Relaxed crystal structures

Hg24Cd8BTe32 (Cm), no spin, relaxed in r2SCAN+rVV10:
{"group": "Cm", "cell": {"a": 18.637, "b": 18.294, "c": 13.049, "beta": 91.36}, "sites": [["Hg", "2a", 0, 0, 0], ["Hg", "2a", 0.0139, 0, 0.5016], ["Hg", "2a", 0.4498, 0, 0.0716], ["Hg", "2a", 0.5137, 0, 0.4991], ["Hg", "4b", 0.1431, 0.3797, 0.2396], ["Hg", "4b", 0.145, 0.1202, 0.2568], ["Hg", "4b", 0.1487, 0.1216, 0.758], ["Hg", "4b", 0.1568, 0.3834, 0.7491], ["Hg", "4b", 0.2588, 0.2612, 0.5178], ["Hg", "4b", 0.265, 0.2505, 0.0007], ["Hg", "4b", 0.3856, 0.1393, 0.2734], ["Hg", "4b", 0.3964, 0.369, 0.2508], ["Hg", "4b", 0.4041, 0.1205, 0.7624], ["Hg", "4b", 0.4065, 0.3701, 0.7447], ["Cd", "2a", 0.2524, 0, 0.0049], ["Cd", "2a", 0.2667, 0, 0.5052], ["Cd", "2a", 0.7715, 0, 0.9884], ["Cd", "2a", 0.7734, 0, 0.4922], ["Cd", "4b", 0.0174, 0.2538, 0.5016], ["Cd", "4b", 0.0224, 0.2604, 0.0019], ["B", "2a", 0.5424, 0, 0.9795], ["Te", "2a", 0.1283, 0, 0.1247], ["Te", "2a", 0.1423, 0, 0.6263], ["Te", "2a", 0.3364, 0, 0.189], ["Te", "2a", 0.3951, 0, 0.6259], ["Te", "2a", 0.6391, 0, 0.0932], ["Te", "2a", 0.6476, 0, 0.6112], ["Te", "2a", 0.8853, 0, 0.1329], ["Te", "2a", 0.894, 0, 0.6277], ["Te", "4b", 0.0195, 0.127, 0.3787], ["Te", "4b", 0.0212, 0.3764, 0.3697], ["Te", "4b", 0.024, 0.1293, 0.882], ["Te", "4b", 0.036, 0.3943, 0.883], ["Te", "4b", 0.1376, 0.2521, 0.6382], ["Te", "4b", 0.1463, 0.2477, 0.1274], ["Te", "4b", 0.2626, 0.1326, 0.3941], ["Te", "4b", 0.2687, 0.3741, 0.3692], ["Te", "4b", 0.2759, 0.1225, 0.8795], ["Te", "4b", 0.2809, 0.3726, 0.8712], ["Te", "4b", 0.3944, 0.2433, 0.6261], ["Te", "4b", 0.3961, 0.2459, 0.1199]]}
